Relaxed structures: V2Re7

Biaxial strain was applied to V2Re7 in the (0001) plane. Positive strain is tensile. Indices refer to the conventional cell of the ordered crystal (P-3m1). On the cubic axes of the simpler crystal in which V and Re aren't told apart, (0001) is of the type {111}. The atoms and the rest of the lattice relaxed, so that the only stress is the imposed one.

V2Re7 (P-3m1), relaxed in r2SCAN (our DFT code):
{"group": "P-3m1", "cell": {"a": 4.337, "c": 7.959}, "sites": [["Re", "1a", 0, 0, 0], ["Re", "2c", 0, 0, 0.3275], ["Re", "2d", "1/3", "2/3", 0.5423], ["Re", "2d", "1/3", "2/3", 0.8871], ["V", "2d", "1/3", "2/3", 0.2207]]}

V2Re7 (P-3m1), relaxed in PBEsol (our DFT code):
{"group": "P-3m1", "cell": {"a": 4.317, "c": 7.935}, "sites": [["Re", "1a", 0, 0, 0], ["Re", "2c", 0, 0, 0.328], ["Re", "2d", "1/3", "2/3", 0.5422], ["Re", "2d", "1/3", "2/3", 0.8859], ["V", "2d", "1/3", "2/3", 0.2194]]}

V2Re7 (P-3m1), relaxed in BLYP (VASP):
{"group": "P-3m1", "cell": {"a": 4.425, "c": 8.118}, "sites": [["Re", "1a", 0, 0, 0], ["Re", "2c", 0, 0, 0.3247], ["Re", "2d", "1/3", "2/3", 0.5354], ["Re", "2d", "1/3", "2/3", 0.888], ["V", "2d", "1/3", "2/3", 0.221]]}

V2Re7 (P-3m1), relaxed in r2SCAN+SOC (our DFT code):
{"group": "P-3m1", "cell": {"a": 4.337, "c": 7.966}, "sites": [["Re", "1a", 0, 0, 0], ["Re", "2c", 0, 0, 0.3277], ["Re", "2d", "1/3", "2/3", 0.5425], ["Re", "2d", "1/3", "2/3", 0.8869], ["V", "2d", "1/3", "2/3", 0.2203]]}

V2Re7 (P-3m1), relaxed in HSE06 (our DFT code):
{"group": "P-3m1", "cell": {"a": 4.334, "c": 7.899}, "sites": [["Re", "1a", 0, 0, 0], ["Re", "2c", 0, 0, 0.3251], ["Re", "2d", "1/3", "2/3", 0.5374], ["Re", "2d", "1/3", "2/3", 0.8898], ["V", "2d", "1/3", "2/3", 0.2223]]}

V2Re7 (P-3m1), -0.8% biaxial strain in the (0001) plane, relaxed in r2SCAN (our DFT code):
{"group": "P-3m1", "cell": {"a": 4.302, "c": 8.012}, "sites": [["Re", "1a", 0, 0, 0], ["Re", "2c", 0, 0, 0.3274], ["Re", "2d", "1/3", "2/3", 0.5424], ["Re", "2d", "1/3", "2/3", 0.8863], ["V", "2d", "1/3", "2/3", 0.2205]]}

V2Re7 (P-3m1), -0.8% biaxial strain in the (0001) plane, relaxed in PBEsol (our DFT code):
{"group": "P-3m1", "cell": {"a": 4.283, "c": 7.994}, "sites": [["Re", "1a", 0, 0, 0], ["Re", "2c", 0, 0, 0.328], ["Re", "2d", "1/3", "2/3", 0.5418], ["Re", "2d", "1/3", "2/3", 0.8846], ["V", "2d", "1/3", "2/3", 0.2187]]}

V2Re7 (P-3m1), -0.8% biaxial strain in the (0001) plane, relaxed in r2SCAN+SOC (our DFT code):
{"group": "P-3m1", "cell": {"a": 4.302, "c": 8.016}, "sites": [["Re", "1a", 0, 0, 0], ["Re", "2c", 0, 0, 0.3275], ["Re", "2d", "1/3", "2/3", 0.5426], ["Re", "2d", "1/3", "2/3", 0.8861], ["V", "2d", "1/3", "2/3", 0.2201]]}

V2Re7 (P-3m1), -0.8% biaxial strain in the (0001) plane, relaxed in HSE06 (our DFT code):
{"group": "P-3m1", "cell": {"a": 4.299, "c": 7.951}, "sites": [["Re", "1a", 0, 0, 0], ["Re", "2c", 0, 0, 0.3255], ["Re", "2d", "1/3", "2/3", 0.5387], ["Re", "2d", "1/3", "2/3", 0.8887], ["V", "2d", "1/3", "2/3", 0.2222]]}

V2Re7 (P-3m1), -1.6% biaxial strain in the (0001) plane, relaxed in r2SCAN (our DFT code):
{"group": "P-3m1", "cell": {"a": 4.268, "c": 8.073}, "sites": [["Re", "1a", 0, 0, 0], ["Re", "2c", 0, 0, 0.3274], ["Re", "2d", "1/3", "2/3", 0.5421], ["Re", "2d", "1/3", "2/3", 0.8849], ["V", "2d", "1/3", "2/3", 0.2199]]}

V2Re7 (P-3m1), -1.6% biaxial strain in the (0001) plane, relaxed in PBEsol (our DFT code):
{"group": "P-3m1", "cell": {"a": 4.248, "c": 8.055}, "sites": [["Re", "1a", 0, 0, 0], ["Re", "2c", 0, 0, 0.3278], ["Re", "2d", "1/3", "2/3", 0.5414], ["Re", "2d", "1/3", "2/3", 0.8833], ["V", "2d", "1/3", "2/3", 0.2181]]}

V2Re7 (P-3m1), -1.6% biaxial strain in the (0001) plane, relaxed in r2SCAN+SOC (our DFT code):
{"group": "P-3m1", "cell": {"a": 4.267, "c": 8.071}, "sites": [["Re", "1a", 0, 0, 0], ["Re", "2c", 0, 0, 0.3275], ["Re", "2d", "1/3", "2/3", 0.5424], ["Re", "2d", "1/3", "2/3", 0.8849], ["V", "2d", "1/3", "2/3", 0.2196]]}

V2Re7 (P-3m1), -1.6% biaxial strain in the (0001) plane, relaxed in HSE06 (our DFT code):
{"group": "P-3m1", "cell": {"a": 4.265, "c": 8.009}, "sites": [["Re", "1a", 0, 0, 0], ["Re", "2c", 0, 0, 0.3259], ["Re", "2d", "1/3", "2/3", 0.5393], ["Re", "2d", "1/3", "2/3", 0.8872], ["V", "2d", "1/3", "2/3", 0.2218]]}

V2Re7 (P-3m1), -2.4% biaxial strain in the (0001) plane, relaxed in r2SCAN (our DFT code) (doubtful):
{"group": "P-3m1", "cell": {"a": 4.233, "c": 8.133}, "sites": [["Re", "1a", 0, 0, 0], ["Re", "2c", 0, 0, 0.3272], ["Re", "2d", "1/3", "2/3", 0.5418], ["Re", "2d", "1/3", "2/3", 0.8837], ["V", "2d", "1/3", "2/3", 0.2194]]}

V2Re7 (P-3m1), -2.4% biaxial strain in the (0001) plane, relaxed in PBEsol (our DFT code):
{"group": "P-3m1", "cell": {"a": 4.213, "c": 8.112}, "sites": [["Re", "1a", 0, 0, 0], ["Re", "2c", 0, 0, 0.3276], ["Re", "2d", "1/3", "2/3", 0.5411], ["Re", "2d", "1/3", "2/3", 0.8822], ["V", "2d", "1/3", "2/3", 0.2176]]}

V2Re7 (P-3m1), -2.4% biaxial strain in the (0001) plane, relaxed in BLYP (VASP):
{"group": "P-3m1", "cell": {"a": 4.318, "c": 8.331}, "sites": [["Re", "1a", 0, 0, 0], ["Re", "2c", 0, 0, 0.3255], ["Re", "2d", "1/3", "2/3", 0.5359], ["Re", "2d", "1/3", "2/3", 0.8826], ["V", "2d", "1/3", "2/3", 0.219]]}

V2Re7 (P-3m1), -2.4% biaxial strain in the (0001) plane, relaxed in r2SCAN+SOC (our DFT code):
{"group": "P-3m1", "cell": {"a": 4.233, "c": 8.131}, "sites": [["Re", "1a", 0, 0, 0], ["Re", "2c", 0, 0, 0.3273], ["Re", "2d", "1/3", "2/3", 0.5421], ["Re", "2d", "1/3", "2/3", 0.8837], ["V", "2d", "1/3", "2/3", 0.219]]}

V2Re7 (P-3m1), -2.4% biaxial strain in the (0001) plane, relaxed in HSE06 (our DFT code):
{"group": "P-3m1", "cell": {"a": 4.23, "c": 8.074}, "sites": [["Re", "1a", 0, 0, 0], ["Re", "2c", 0, 0, 0.3261], ["Re", "2d", "1/3", "2/3", 0.5393], ["Re", "2d", "1/3", "2/3", 0.8855], ["V", "2d", "1/3", "2/3", 0.2213]]}

V2Re7 (P-3m1), -2.4% biaxial strain in the (0001) plane, other dimensions held, relaxed in r2SCAN (our DFT code):
{"group": "P-3m1", "cell": {"a": 4.233, "c": 7.96}, "sites": [["Re", "1a", 0, 0, 0], ["Re", "2c", 0, 0, 0.3275], ["Re", "2d", "1/3", "2/3", 0.543], ["Re", "2d", "1/3", "2/3", 0.8852], ["V", "2d", "1/3", "2/3", 0.2199]]}

V2Re7 (P-3m1), -2.4% biaxial strain in the (0001) plane, other dimensions held, relaxed in PBEsol (our DFT code):
{"group": "P-3m1", "cell": {"a": 4.213, "c": 7.934}, "sites": [["Re", "1a", 0, 0, 0], ["Re", "2c", 0, 0, 0.328], ["Re", "2d", "1/3", "2/3", 0.5425], ["Re", "2d", "1/3", "2/3", 0.8836], ["V", "2d", "1/3", "2/3", 0.2182]]}

V2Re7 (P-3m1), -2.4% biaxial strain in the (0001) plane, other dimensions held, relaxed in r2SCAN+SOC (our DFT code):
{"group": "P-3m1", "cell": {"a": 4.233, "c": 7.966}, "sites": [["Re", "1a", 0, 0, 0], ["Re", "2c", 0, 0, 0.3276], ["Re", "2d", "1/3", "2/3", 0.5433], ["Re", "2d", "1/3", "2/3", 0.885], ["V", "2d", "1/3", "2/3", 0.2196]]}

V2Re7 (P-3m1), -2.4% biaxial strain in the (0001) plane, other dimensions held, relaxed in HSE06 (our DFT code):
{"group": "P-3m1", "cell": {"a": 4.23, "c": 7.899}, "sites": [["Re", "1a", 0, 0, 0], ["Re", "2c", 0, 0, 0.3262], ["Re", "2d", "1/3", "2/3", 0.5404], ["Re", "2d", "1/3", "2/3", 0.887], ["V", "2d", "1/3", "2/3", 0.2214]]}
